Relaxed structures: I4/m Ga2Te5(101) on Pnma Ca3SiO(100)

3 cells of Ga2Te5(101) on 2 of Ca3SiO(100), with [1-1-1] along [001]; the film is strained by +2.8% and −4.4% in the plane and +0.4% along its normal. The learned potential PET-MAD placed the film on the substrate, for up to three pairs of terminations. DFT then relaxed up to 6 Å on each side of the interface, with the rest of the substrate held and the rest of the film rigid, and the same atoms of each slab alone.

The interface (84 Ca, 30 Ga, 28 O, 28 Si and 75 Te atoms), relaxed in r2SCAN+rVV10:
245
Lattice="6.652 0 0 0 18.749 0 0 0 64" pbc="T T F"
Ca 1.133 4.714 7.711
Ca 1.132 9.354 7.711
Ca 1.133 14.089 7.711
Ca 1.132 18.728 7.711
Ca 3.561 7.03 8.814
Ca 3.561 16.405 8.814
Ca 3.322 2.344 8.924
O 3.124 4.708 8.901
O 3.124 9.35 8.901
Ca 3.322 11.718 8.924
O 3.124 14.083 8.901
O 3.124 18.725 8.901
Si 0.129 2.345 9.117
Si 0.129 11.719 9.117
Si 0.075 7.033 9.154
Si 0.075 16.407 9.154
Ca 5.101 0.086 10.421
Ca 5.102 4.599 10.421
Ca 5.101 9.461 10.421
Ca 5.102 13.974 10.421
Ca 1.805 4.823 10.762
Ca 1.804 9.234 10.762
Ca 1.805 14.197 10.762
Ca 1.804 18.608 10.762
Ca 0.161 2.344 12.252
Si 3.381 2.345 12.258
O 0.014 4.689 12.282
Si 3.365 7.034 12.289
Ca 6.421 7.03 12.286
O 0.014 9.372 12.282
Ca 0.161 11.718 12.252
Si 3.381 11.72 12.258
O 0.014 14.063 12.282
Si 3.365 16.408 12.289
Ca 6.421 16.405 12.286
O 0.014 18.747 12.282
Ca 1.707 4.842 13.862
Ca 1.707 9.219 13.862
Ca 1.707 14.217 13.862
Ca 1.707 18.594 13.862
Ca 5.033 0.155 13.95
Ca 5.033 4.532 13.95
Ca 5.033 9.53 13.95
Ca 5.033 13.907 13.95
Si 0.003 7.031 15.548
Si 0.003 16.405 15.548
O 3.326 0 15.564
Ca 3.108 2.344 15.561
Si 6.649 2.344 15.581
O 3.326 4.687 15.564
Ca 3.544 7.031 15.567
O 3.326 9.374 15.564
Ca 3.108 11.718 15.561
Si 6.649 11.718 15.581
O 3.326 14.062 15.564
Ca 3.544 16.405 15.567
Ca 1.619 4.842 17.178
Ca 1.619 9.219 17.178
Ca 1.619 14.217 17.178
Ca 1.619 18.594 17.178
Ca 4.945 0.155 17.267
Ca 4.945 4.532 17.267
Ca 4.945 9.53 17.267
Ca 4.945 13.907 17.267
O 0 0 18.88
Ca 0.218 2.344 18.877
Si 3.329 2.344 18.897
O 0 4.687 18.88
Si 3.323 7.031 18.864
Ca 6.434 7.031 18.883
O 0 9.374 18.88
Ca 0.218 11.718 18.877
Si 3.329 11.718 18.897
O 0 14.062 18.88
Si 3.323 16.405 18.864
Ca 6.434 16.405 18.883
Ca 1.707 4.842 20.494
Ca 1.707 9.219 20.494
Ca 1.707 14.217 20.494
Ca 1.707 18.594 20.494
Ca 5.033 0.155 20.583
Ca 5.033 4.532 20.583
Ca 5.033 9.53 20.583
Ca 5.033 13.907 20.583
O 3.326 0 22.196
Ca 3.108 2.344 22.193
Si 6.649 2.344 22.213
O 3.326 4.687 22.196
Si 0.003 7.031 22.18
Ca 3.544 7.031 22.199
O 3.326 9.374 22.196
Ca 3.108 11.718 22.193
Si 6.649 11.718 22.213
O 3.326 14.062 22.196
Si 0.003 16.405 22.18
Ca 3.544 16.405 22.199
Ca 1.619 4.842 23.81
Ca 1.619 9.219 23.81
Ca 1.619 14.217 23.81
Ca 1.619 18.594 23.81
Ca 4.945 0.155 23.899
Ca 4.945 4.532 23.899
Ca 4.945 9.53 23.899
Ca 4.945 13.907 23.899
O 0.039 0.016 25.438
Ca 0.239 2.365 25.418
Si 3.33 2.355 25.364
Si 3.323 7.004 25.44
Si 3.345 16.448 25.422
O 0.015 4.701 25.462
Ca 6.46 7.008 25.484
O 6.639 9.34 25.519
Ca 0.09 11.709 25.543
Si 3.307 11.703 25.454
O 6.651 14.071 25.481
Ca 6.489 16.423 25.483
Ca 5.015 0.277 27.028
Ca 1.829 14.202 27.039
Ca 1.808 9.174 27.078
Ca 5.064 4.513 27.244
Ca 1.738 4.66 27.224
Ca 1.764 0.077 27.269
Ca 5.098 9.256 27.477
Ca 5.196 14.116 27.493
Si 0.123 2.349 28.505
Si 0.233 16.488 28.466
Si 0.226 11.681 28.55
Ca 3.383 11.712 28.607
O 3.625 0.102 28.686
O 3.422 4.615 28.655
Si 0.19 6.934 28.677
O 3.257 14.098 28.716
O 3.218 9.332 28.782
Ca 3.483 16.594 28.889
Ca 3.202 2.414 29.19
Ca 3.373 6.762 29.181
Ca 5.656 0.111 30.151
Ca 1.616 9.546 30.471
Ga 5.944 12.323 30.608
Ca 2.018 14.114 30.631
Te 5.899 15.447 30.662
Ca 6.399 4.173 30.876
Te 5.748 7.754 30.946
Te 3.594 11.639 31.668
Ga 3.228 17.952 31.855
Te 4.096 1.992 32.09
Te 2.479 5.455 32.091
Te 0.664 18.442 32.716
Ga 0.551 6.929 33.044
Te 0.425 12.151 32.978
Te 3.647 14.552 33.384
Te 0.08 2.365 33.663
Te 1.659 9.177 33.885
Ga 4.797 12.029 34.288
Te 3.945 17.138 34.407
Ga 3.33 4.991 34.619
Te 5.963 5.254 34.64
Te 4.333 9.073 34.835
Ga 1.343 17.198 34.975
Te 2.586 2.491 35.239
Te 0.404 14.85 35.413
Te 2.511 6.114 36.95
Te 4.728 12.364 36.95
Te 0.294 18.613 36.95
Ga 1.525 3.68 37.354
Ga 3.742 9.93 37.354
Ga 5.96 16.18 37.354
Te 5.561 3.348 37.659
Te 1.127 9.598 37.659
Te 3.344 15.847 37.659
Te 5.03 6.133 38.664
Te 0.596 12.383 38.664
Te 2.813 18.632 38.664
Te 2.291 2.672 39.669
Te 4.508 8.922 39.669
Te 0.074 15.171 39.669
Ga 6.33 2.338 39.976
Ga 1.895 8.588 39.976
Ga 4.112 14.837 39.976
Te 0.909 6.159 40.379
Te 3.126 12.408 40.379
Te 5.343 18.658 40.379
Te 5.413 3.472 42.182
Te 0.978 9.721 42.182
Te 3.195 15.971 42.182
Ga 4.427 1.038 42.586
Ga 6.644 7.287 42.586
Ga 2.209 13.537 42.586
Te 1.811 0.705 42.891
Te 4.028 6.955 42.891
Te 6.246 13.205 42.891
Te 1.28 3.49 43.897
Te 3.497 9.74 43.897
Te 5.715 15.99 43.897
Te 5.193 0.03 44.901
Te 0.758 6.279 44.901
Te 2.975 12.529 44.901
Ga 4.797 5.945 45.209
Ga 0.362 12.195 45.209
Ga 2.579 18.444 45.209
Te 3.81 3.516 45.611
Te 6.028 9.766 45.611
Te 1.593 16.015 45.611
Te 1.662 0.829 47.414
Te 3.88 7.079 47.414
Te 6.097 13.328 47.414
Ga 2.894 4.645 47.818
Ga 5.111 10.894 47.818
Ga 0.676 17.144 47.818
Te 0.278 4.312 48.123
Te 2.495 10.562 48.123
Te 4.713 16.812 48.123
Te 4.182 0.848 49.129
Te 6.399 7.097 49.129
Te 1.964 13.347 49.129
Te 3.66 3.636 50.133
Te 5.877 9.886 50.133
Te 1.442 16.136 50.133
Ga 1.046 3.303 50.441
Ga 3.264 9.552 50.441
Ga 5.481 15.802 50.441
Te 0.06 0.873 50.843
Te 2.277 7.123 50.843
Te 4.495 13.373 50.843
Te 0.059 4.361 52.668
Te 2.277 10.611 52.668
Te 4.494 16.86 52.668
Ga 5.768 1.965 53.081
Ga 1.333 8.215 53.081
Ga 3.55 14.464 53.081
Te 3.13 1.7 53.22
Te 5.347 7.95 53.22
Te 0.912 14.2 53.22
Te 2.773 4.393 54.56
Te 4.99 10.642 54.56
Te 0.555 16.892 54.56
Ga 6.215 6.157 54.891
Ga 1.78 12.407 54.891
Ga 3.997 18.656 54.891
Te 6.37 0.879 55.425
Te 1.935 7.129 55.425
Te 4.152 13.378 55.425
Te 4.971 4.487 56.333
Te 0.536 10.736 56.333
Te 2.753 16.986 56.333

The strained slab of I4/m Ga2Te5(101) alone (30 Ga and 75 Te atoms), relaxed in r2SCAN+rVV10:
105
Lattice="6.652 0 0 0 18.749 0 0 0 38.4" pbc="T T F"
Te 4.351 2.523 6.78
Te 6.569 8.773 6.778
Te 2.134 15.023 6.779
Te 2.942 6.133 7.694
Te 5.16 12.382 7.695
Te 0.725 18.631 7.695
Ga 3.095 0.853 8.202
Ga 5.313 7.104 8.2
Ga 0.878 13.354 8.201
Te 6.547 2.617 8.54
Te 2.112 8.868 8.538
Te 4.33 15.117 8.54
Te 6.204 5.327 9.869
Te 1.77 11.577 9.869
Te 3.987 17.826 9.87
Ga 3.572 5.034 10.028
Ga 5.79 11.284 10.028
Ga 1.355 17.534 10.028
Te 2.639 2.635 10.452
Te 4.856 8.886 10.452
Te 0.421 15.135 10.452
Te 2.627 6.15 12.257
Te 4.844 12.4 12.257
Te 0.409 18.649 12.257
Ga 1.641 3.716 12.661
Ga 3.858 9.966 12.661
Ga 6.075 16.215 12.661
Te 5.677 3.384 12.966
Te 1.242 9.634 12.966
Te 3.459 15.883 12.966
Te 5.146 6.169 13.972
Te 0.711 12.418 13.972
Te 2.929 18.668 13.972
Te 2.407 2.708 14.976
Te 4.624 8.958 14.976
Te 0.189 15.207 14.976
Ga 6.445 2.374 15.283
Ga 2.011 8.624 15.283
Ga 4.228 14.873 15.283
Te 1.024 6.194 15.686
Te 3.241 12.444 15.686
Te 5.459 18.694 15.686
Te 5.528 3.507 17.489
Te 1.093 9.757 17.489
Te 3.311 16.007 17.489
Ga 4.542 1.073 17.893
Ga 0.108 7.323 17.893
Ga 2.325 13.573 17.893
Te 1.926 0.741 18.198
Te 4.144 6.991 18.198
Te 6.361 13.241 18.198
Te 1.395 3.526 19.204
Te 3.613 9.776 19.204
Te 5.83 16.026 19.204
Te 5.308 0.065 20.208
Te 0.874 6.315 20.208
Te 3.091 12.565 20.208
Ga 4.912 5.981 20.515
Ga 0.478 12.231 20.515
Ga 2.695 18.48 20.515
Te 3.926 3.552 20.918
Te 6.143 9.802 20.918
Te 1.708 16.051 20.918
Te 1.778 0.865 22.721
Te 3.995 7.115 22.721
Te 6.213 13.364 22.721
Ga 3.009 4.681 23.125
Ga 5.227 10.93 23.125
Ga 0.792 17.18 23.125
Te 0.393 4.348 23.43
Te 2.611 10.598 23.43
Te 4.828 16.848 23.43
Te 4.297 0.884 24.436
Te 6.514 7.133 24.436
Te 2.08 13.383 24.436
Te 3.775 3.672 25.44
Te 5.993 9.922 25.44
Te 1.558 16.172 25.44
Ga 1.162 3.338 25.748
Ga 3.379 9.588 25.748
Ga 5.597 15.838 25.748
Te 0.175 0.909 26.15
Te 2.393 7.159 26.15
Te 4.61 13.409 26.15
Te 0.175 4.397 27.975
Te 2.392 10.646 27.975
Te 4.609 16.896 27.975
Ga 5.883 2.001 28.388
Ga 1.449 8.251 28.388
Ga 3.666 14.5 28.388
Te 3.245 1.736 28.527
Te 5.463 7.986 28.527
Te 1.028 14.236 28.527
Te 2.888 4.428 29.867
Te 5.106 10.678 29.867
Te 0.671 16.928 29.867
Ga 6.33 6.193 30.198
Ga 1.895 12.443 30.198
Ga 4.113 18.692 30.198
Te 6.485 0.915 30.732
Te 2.05 7.165 30.732
Te 4.268 13.414 30.732
Te 5.086 4.523 31.64
Te 0.652 10.772 31.64
Te 2.869 17.022 31.64

The interface (84 Ca, 30 Ga, 28 O, 28 Si and 75 Te atoms), relaxed in r2SCAN+rVV10:
245
Lattice="6.652 0 0 0 18.749 0 0 0 61.44" pbc="T T F"
Ca 5.477 0.033 6.607
Ca 5.481 4.658 6.608
Ca 5.477 9.407 6.607
Ca 5.481 14.033 6.608
Ca 3.089 2.345 7.734
Ca 3.089 11.72 7.734
O 3.501 0.025 7.813
O 3.502 4.664 7.813
Ca 3.345 7.03 7.848
O 3.501 9.399 7.813
O 3.502 14.038 7.813
Ca 3.345 16.405 7.848
Si 6.562 2.344 8.049
Si 6.503 7.036 7.993
Si 6.562 11.719 8.049
Si 6.503 16.411 7.993
Ca 1.514 4.781 9.263
Ca 1.516 9.281 9.262
Ca 1.514 14.156 9.263
Ca 1.516 18.656 9.262
Ca 4.82 0.141 9.692
Ca 4.82 4.543 9.691
Ca 4.82 9.516 9.692
Ca 4.82 13.918 9.691
Si 3.283 7.032 11.133
Ca 6.483 7.031 11.141
Si 3.283 16.406 11.133
Ca 6.483 16.405 11.141
O 6.646 0.004 11.168
Ca 0.231 2.344 11.17
Si 3.294 2.345 11.207
O 6.646 4.683 11.168
O 6.646 9.379 11.168
Ca 0.231 11.719 11.17
Si 3.294 11.719 11.207
O 6.646 14.057 11.168
Ca 1.707 4.842 12.748
Ca 1.707 9.219 12.748
Ca 1.707 14.217 12.748
Ca 1.707 18.594 12.748
Ca 5.033 0.155 12.837
Ca 5.033 4.532 12.837
Ca 5.033 9.53 12.837
Ca 5.033 13.907 12.837
Ca 3.108 2.344 14.447
Si 0.003 7.031 14.434
Ca 3.108 11.718 14.447
Si 0.003 16.405 14.434
O 3.326 0 14.45
Si 6.649 2.344 14.467
O 3.326 4.687 14.45
Ca 3.544 7.031 14.453
O 3.326 9.374 14.45
Si 6.649 11.718 14.467
O 3.326 14.062 14.45
Ca 3.544 16.405 14.453
Ca 1.619 4.842 16.064
Ca 1.619 9.219 16.064
Ca 1.619 14.217 16.064
Ca 1.619 18.594 16.064
Ca 4.945 0.155 16.153
Ca 4.945 4.532 16.153
Ca 4.945 9.53 16.153
Ca 4.945 13.907 16.153
Si 3.323 7.031 17.75
Si 3.323 16.405 17.75
O 0 0 17.766
Ca 0.218 2.344 17.764
Si 3.329 2.344 17.783
O 0 4.687 17.766
Ca 6.434 7.031 17.769
O 0 9.374 17.766
Ca 0.218 11.718 17.764
Si 3.329 11.718 17.783
O 0 14.062 17.766
Ca 6.434 16.405 17.769
Ca 1.707 4.842 19.38
Ca 1.707 9.219 19.38
Ca 1.707 14.217 19.38
Ca 1.707 18.594 19.38
Ca 5.033 0.155 19.469
Ca 5.033 4.532 19.469
Ca 5.033 9.53 19.469
Ca 5.033 13.907 19.469
O 3.326 0 21.082
Ca 3.108 2.344 21.079
Si 6.649 2.344 21.099
O 3.326 4.687 21.082
Si 0.003 7.031 21.066
Ca 3.544 7.031 21.085
O 3.326 9.374 21.082
Ca 3.108 11.718 21.079
Si 6.649 11.718 21.099
O 3.326 14.062 21.082
Si 0.003 16.405 21.066
Ca 3.544 16.405 21.085
Ca 1.619 4.842 22.696
Ca 1.619 9.219 22.696
Ca 1.619 14.217 22.696
Ca 1.619 18.594 22.696
Ca 4.945 0.155 22.785
Ca 4.945 4.532 22.785
Ca 4.945 9.53 22.785
Ca 4.945 13.907 22.785
Ca 0.181 2.341 24.341
Si 3.307 2.364 24.338
Si 3.262 7.026 24.337
Ca 6.471 7.035 24.338
O 6.602 9.349 24.322
Si 3.295 11.712 24.32
O 6.636 4.7 24.36
Ca 0.117 11.713 24.357
O 0.009 14.092 24.374
Si 3.341 16.402 24.384
Ca 6.605 16.42 24.443
O 0.006 18.745 24.362
Ca 4.855 0.095 25.91
Ca 1.665 9.342 25.905
Ca 4.897 13.952 25.926
Ca 4.91 4.729 26.047
Ca 1.627 4.669 26.134
Ca 1.587 0.067 26.346
Ca 4.904 9.293 26.266
Ca 1.612 14.047 26.313
Si 6.464 2.387 27.335
Si 6.518 11.713 27.324
Si 0.011 6.997 27.45
O 3.499 0.03 27.625
O 3.367 4.708 27.602
O 3 9.354 27.638
O 3.549 14.06 27.655
Si 6.583 16.514 27.661
Ca 3.32 11.648 27.833
Ca 3.348 16.419 27.825
Ca 3.3 2.462 27.919
Ca 2.996 6.902 28.014
Ca 1.044 9.547 29.067
Ca 5.278 0.118 29.154
Ca 5.407 13.985 29.165
Ca 5.693 4.471 29.519
Te 0.934 1.887 29.63
Te 5.346 7.676 29.629
Ga 0.914 16.639 29.917
Te 1.706 14.06 30.38
Ga 2.674 11.417 30.729
Te 3.267 17.535 30.894
Te 5.582 11.264 30.999
Te 1.693 5.215 31.066
Te 4.079 2.201 31.296
Ga 0.09 7.143 31.814
Te 2.36 8.419 31.846
Te 6.023 14.213 32.252
Te 6.574 17.036 32.563
Te 4.77 4.503 32.698
Ga 0.612 4.018 33.279
Te 2.167 10.893 33.292
Ga 2.503 16.724 33.299
Ga 4.79 10.448 33.353
Te 3.412 14.264 33.791
Te 1.29 1.625 33.862
Te 5.365 7.876 33.947
Te 1.274 5.339 35.519
Te 5.709 11.588 35.519
Te 3.492 17.838 35.519
Ga 2.26 2.905 35.922
Ga 0.043 9.155 35.922
Ga 4.478 15.404 35.922
Te 4.876 2.573 36.227
Te 2.659 8.822 36.227
Te 0.442 15.072 36.227
Te 5.407 5.358 37.233
Te 3.19 11.607 37.233
Te 0.972 17.857 37.233
Te 1.494 1.897 38.237
Te 5.929 8.146 38.237
Te 3.712 14.396 38.237
Ga 4.108 1.563 38.545
Ga 1.89 7.812 38.545
Ga 6.325 14.062 38.545
Te 2.877 5.383 38.947
Te 0.659 11.633 38.947
Te 5.094 17.883 38.947
Te 5.025 2.696 40.751
Te 2.807 8.946 40.751
Te 0.59 15.195 40.751
Ga 6.011 0.262 41.154
Ga 3.793 6.512 41.154
Ga 1.576 12.761 41.154
Te 6.409 6.18 41.459
Te 4.192 12.429 41.459
Te 1.975 18.679 41.459
Te 2.505 2.715 42.465
Te 0.288 8.965 42.465
Te 4.723 15.214 42.465
Te 3.027 5.504 43.469
Te 0.81 11.754 43.469
Te 5.245 18.003 43.469
Ga 5.641 5.17 43.777
Ga 3.423 11.419 43.777
Ga 1.206 17.669 43.777
Te 6.627 2.741 44.179
Te 4.41 8.99 44.179
Te 2.192 15.24 44.179
Te 2.123 0.054 45.983
Te 6.558 6.303 45.983
Te 4.34 12.553 45.983
Ga 0.892 3.869 46.386
Ga 5.326 10.119 46.386
Ga 3.109 16.369 46.386
Te 3.508 3.537 46.691
Te 1.29 9.787 46.691
Te 5.725 16.036 46.691
Te 6.256 0.072 47.697
Te 4.038 6.322 47.697
Te 1.821 12.572 47.697
Te 0.126 2.861 48.702
Te 4.56 9.111 48.702
Te 2.343 15.361 48.702
Ga 2.739 2.527 49.009
Ga 0.522 8.777 49.009
Ga 4.956 15.026 49.009
Te 3.725 0.098 49.411
Te 1.508 6.348 49.411
Te 5.943 12.597 49.411
Te 3.726 3.586 51.236
Te 1.509 9.835 51.236
Te 5.943 16.085 51.236
Ga 4.67 1.19 51.649
Ga 2.452 7.439 51.649
Ga 0.235 13.689 51.649
Te 0.656 0.925 51.788
Te 5.09 7.175 51.788
Te 2.873 13.424 51.788
Te 1.013 3.617 53.129
Te 5.447 9.867 53.129
Te 3.23 16.116 53.129
Ga 4.223 5.382 53.459
Ga 2.006 11.631 53.459
Ga 6.44 17.881 53.459
Te 4.068 0.104 53.993
Te 1.851 6.353 53.993
Te 6.285 12.603 53.993
Te 5.467 3.711 54.901
Te 3.249 9.961 54.901
Te 1.032 16.211 54.901

The interface (84 Ca, 30 Ga, 28 O, 28 Si and 75 Te atoms), relaxed in r2SCAN+rVV10:
245
Lattice="6.652 0 0 0 18.749 0 0 0 64" pbc="T T F"
Ca 0.983 4.698 7.739
Ca 0.983 14.072 7.739
Ca 5.628 0.009 7.755
Ca 5.628 9.383 7.755
Ca 3.203 2.325 8.908
O 2.995 4.676 8.903
Ca 3.449 6.996 8.912
O 3.622 9.363 8.921
Ca 3.203 11.7 8.908
O 2.995 14.05 8.903
Ca 3.449 16.371 8.912
O 3.622 18.738 8.921
Si 0.02 2.321 9.167
Si 6.605 7.003 9.164
Si 0.02 11.696 9.167
Si 6.605 16.378 9.164
Ca 1.603 9.251 10.425
Ca 1.603 18.625 10.425
Ca 5.02 4.564 10.483
Ca 5.02 13.938 10.483
Ca 4.888 0.121 10.815
Ca 1.727 4.808 10.777
Ca 4.888 9.495 10.815
Ca 1.727 14.183 10.777
Ca 0.203 2.337 12.3
Si 3.336 2.372 12.307
O 6.641 4.684 12.317
Ca 6.446 7.028 12.302
Si 3.318 7.051 12.281
O 0.016 9.372 12.314
Ca 0.203 11.711 12.3
Si 3.336 11.746 12.307
O 6.641 14.058 12.317
Si 3.318 16.425 12.281
Ca 6.446 16.402 12.302
O 0.016 18.747 12.314
Ca 1.707 4.842 13.89
Ca 1.707 9.219 13.89
Ca 1.707 14.217 13.89
Ca 1.707 18.594 13.89
Ca 5.033 0.155 13.979
Ca 5.033 4.532 13.979
Ca 5.033 9.53 13.979
Ca 5.033 13.907 13.979
O 3.326 0 15.593
Ca 3.108 2.344 15.59
Si 6.649 2.344 15.609
O 3.326 4.687 15.593
Si 0.003 7.031 15.576
Ca 3.544 7.031 15.595
O 3.326 9.374 15.593
Ca 3.108 11.718 15.59
Si 6.649 11.718 15.609
O 3.326 14.062 15.593
Si 0.003 16.405 15.576
Ca 3.544 16.405 15.595
Ca 1.619 4.842 17.206
Ca 1.619 9.219 17.206
Ca 1.619 14.217 17.206
Ca 1.619 18.594 17.206
Ca 4.945 0.155 17.295
Ca 4.945 4.532 17.295
Ca 4.945 9.53 17.295
Ca 4.945 13.907 17.295
O 0 0 18.909
Ca 0.218 2.344 18.906
Si 3.329 2.344 18.925
O 0 4.687 18.909
Si 3.323 7.031 18.892
Ca 6.434 7.031 18.912
O 0 9.374 18.909
Ca 0.218 11.718 18.906
Si 3.329 11.718 18.925
O 0 14.062 18.909
Si 3.323 16.405 18.892
Ca 6.434 16.405 18.912
Ca 1.707 4.842 20.522
Ca 1.707 9.219 20.522
Ca 1.707 14.217 20.522
Ca 1.707 18.594 20.522
Ca 5.033 0.155 20.611
Ca 5.033 4.532 20.611
Ca 5.033 9.53 20.611
Ca 5.033 13.907 20.611
O 3.326 0 22.225
Ca 3.108 2.344 22.222
Si 6.649 2.344 22.241
O 3.326 4.687 22.225
Si 0.003 7.031 22.208
Ca 3.544 7.031 22.228
O 3.326 9.374 22.225
Ca 3.108 11.718 22.222
Si 6.649 11.718 22.241
O 3.326 14.062 22.225
Si 0.003 16.405 22.208
Ca 3.544 16.405 22.228
Ca 1.619 4.842 23.838
Ca 1.619 9.219 23.838
Ca 1.619 14.217 23.838
Ca 1.619 18.594 23.838
Ca 4.945 0.155 23.927
Ca 4.945 4.532 23.927
Ca 4.945 9.53 23.927
Ca 4.945 13.907 23.927
Si 3.344 16.38 25.353
O 6.631 0.005 25.475
Ca 0.201 2.346 25.532
Si 3.338 2.337 25.5
O 0.02 4.697 25.52
Si 3.343 7.019 25.541
Ca 0.172 11.725 25.453
Si 3.326 11.694 25.47
O 0.003 14.043 25.458
Ca 6.429 16.373 25.451
Ca 6.475 7.047 25.551
O 6.649 9.38 25.556
Ca 1.758 18.437 26.961
Ca 1.81 9.366 27.139
Ca 1.77 14.194 27.177
Ca 5.073 4.566 27.296
Ca 1.768 4.776 27.302
Ca 5.091 13.964 27.293
Ca 5.029 18.711 27.35
Ca 5.025 9.622 27.493
Si 0.013 16.399 28.447
Si 0.248 11.839 28.489
Si 6.606 2.302 28.552
Si 0.146 7.081 28.611
Ca 3.12 2.153 28.732
O 3.395 14.076 28.666
O 3.12 18.641 28.655
O 3.496 4.577 28.88
O 3.176 9.366 28.887
Ca 3.646 7.049 29.026
Ca 3.567 16.307 29.04
Ca 3.229 12.043 29.441
Ca 1.169 18.553 30.119
Ga 0.705 5.905 30.542
Ca 1.52 9.184 30.56
Ga 6.257 11.703 30.683
Te 0.648 3.262 30.904
Ca 0.289 14.919 30.934
Ca 4.235 4.097 30.991
Te 4.997 9.692 31.627
Ga 3.426 0.682 31.904
Te 2.804 16.512 31.947
Te 2.944 6.654 32.057
Te 1.619 12.429 32.283
Te 5.943 0.002 32.576
Te 0.529 9.448 33.624
Te 5.363 15.82 33.641
Te 2.815 3.615 33.813
Te 6.554 6.727 34.014
Te 4.779 13.097 34.303
Te 2.668 0.947 34.557
Ga 4.104 7.236 34.676
Ga 0.017 1.073 34.824
Ga 2.264 13.475 34.796
Te 3.234 9.666 35.117
Te 1.243 15.925 35.196
Te 5.833 3.507 35.317
Te 3.408 6.08 36.94
Te 1.19 12.33 36.94
Te 5.625 18.579 36.94
Ga 4.639 2.264 37.343
Ga 2.422 8.514 37.343
Ga 0.204 14.764 37.343
Te 2.023 2.596 37.648
Te 6.458 8.846 37.648
Te 4.24 15.096 37.648
Te 5.927 6.061 38.654
Te 3.71 12.311 38.654
Te 1.492 18.56 38.654
Te 5.405 3.272 39.658
Te 3.188 9.522 39.658
Te 0.97 15.772 39.658
Ga 2.792 3.606 39.966
Ga 0.574 9.856 39.966
Ga 5.009 16.106 39.966
Te 1.805 6.036 40.368
Te 6.24 12.285 40.368
Te 4.022 18.535 40.368
Te 1.875 2.473 42.172
Te 6.309 8.723 42.172
Te 4.092 14.972 42.172
Ga 0.889 4.907 42.575
Ga 5.323 11.156 42.575
Ga 3.106 17.406 42.575
Te 4.925 5.239 42.88
Te 2.707 11.489 42.88
Te 0.49 17.738 42.88
Te 4.394 2.454 43.886
Te 2.177 8.704 43.886
Te 6.611 14.953 43.886
Te 1.655 5.915 44.89
Te 6.089 12.165 44.89
Te 3.872 18.414 44.89
Ga 1.259 -0.001 45.198
Ga 5.693 6.249 45.198
Ga 3.476 12.499 45.198
Te 0.272 2.429 45.6
Te 4.707 8.678 45.6
Te 2.489 14.928 45.6
Te 4.776 5.115 47.404
Te 2.559 11.365 47.404
Te 0.342 17.615 47.404
Ga 6.008 1.3 47.808
Ga 3.79 7.55 47.808
Ga 1.573 13.799 47.808
Te 3.392 1.632 48.112
Te 1.174 7.882 48.112
Te 5.609 14.131 48.112
Te 0.644 5.097 49.118
Te 5.078 11.346 49.118
Te 2.861 17.596 49.118
Te 0.122 2.308 50.123
Te 4.556 8.558 50.123
Te 2.339 14.807 50.123
Ga 4.16 2.642 50.43
Ga 1.943 8.892 50.43
Ga 6.378 15.141 50.43
Te 3.174 5.071 50.832
Te 0.956 11.321 50.832
Te 5.391 17.57 50.832
Te 3.173 1.584 52.657
Te 0.956 7.833 52.657
Te 5.391 14.083 52.657
Ga 2.23 3.979 53.07
Ga 0.012 10.229 53.07
Ga 4.447 16.479 53.07
Te 6.244 4.244 53.209
Te 4.026 10.494 53.209
Te 1.809 16.743 53.209
Te 5.886 1.552 54.55
Te 3.669 7.802 54.55
Te 1.452 14.051 54.55
Ga 0.459 6.037 54.88
Ga 4.894 12.287 54.88
Ga 2.676 18.537 54.88
Te 2.832 5.065 55.415
Te 0.614 11.315 55.415
Te 5.049 17.565 55.415
Te 1.433 1.458 56.322
Te 5.867 7.707 56.322
Te 3.65 13.957 56.322
